Relaxed crystal structures

Ba2Zr2Si3O12 (P213), relaxed in r2SCAN:
{"group": "P2_13", "cell": {"a": 10.332}, "sites": [["Ba", "4a", 0.0508, 0.0508, 0.0508], ["Ba", "4a", 0.8206, 0.8206, 0.8206], ["Zr", "4a", 0.3353, 0.3353, 0.3353], ["Zr", "4a", 0.6045, 0.6045, 0.6045], ["Si", "12b", 0.0234, 0.211, 0.378], ["O", "12b", 0.0148, 0.5488, 0.7661], ["O", "12b", 0.0157, 0.0639, 0.3211], ["O", "12b", 0.0535, 0.807, 0.2214], ["O", "12b", 0.0952, 0.8283, 0.7492]]}

Ba2SiTe4 (P21/m), relaxed in r2SCAN:
{"group": "P2_1/m", "cell": {"a": 7.606, "b": 7.671, "c": 9.672, "beta": 108.55}, "sites": [["Ba", "2e", 0.2215, 0.25, 0.0511], ["Ba", "2e", 0.2736, 0.25, 0.5719], ["Si", "2e", 0.7879, 0.25, 0.2054], ["Te", "2e", 0.5935, 0.25, 0.3733], ["Te", "2e", 0.6229, 0.25, 0.9353], ["Te", "4f", 0.0036, 0.5053, 0.2669]]}

BaZnSiO4 (P63), relaxed in r2SCAN:
{"group": "P6_3", "cell": {"a": 9.097, "c": 8.727}, "sites": [["Ba", "2a", 0, 0, 0], ["Ba", "2b", "1/3", "2/3", 0.0291], ["Ba", "2b", "1/3", "2/3", 0.5301], ["Zn", "6c", 0.0107, 0.3299, 0.2171], ["Si", "6c", 0.0119, 0.3399, 0.8185], ["O", "6c", 0.0657, 0.3486, 0.9979], ["O", "6c", 0.0882, 0.2344, 0.7297], ["O", "6c", 0.0957, 0.5349, 0.757], ["O", "6c", 0.1945, 0.7616, 0.3009]]}
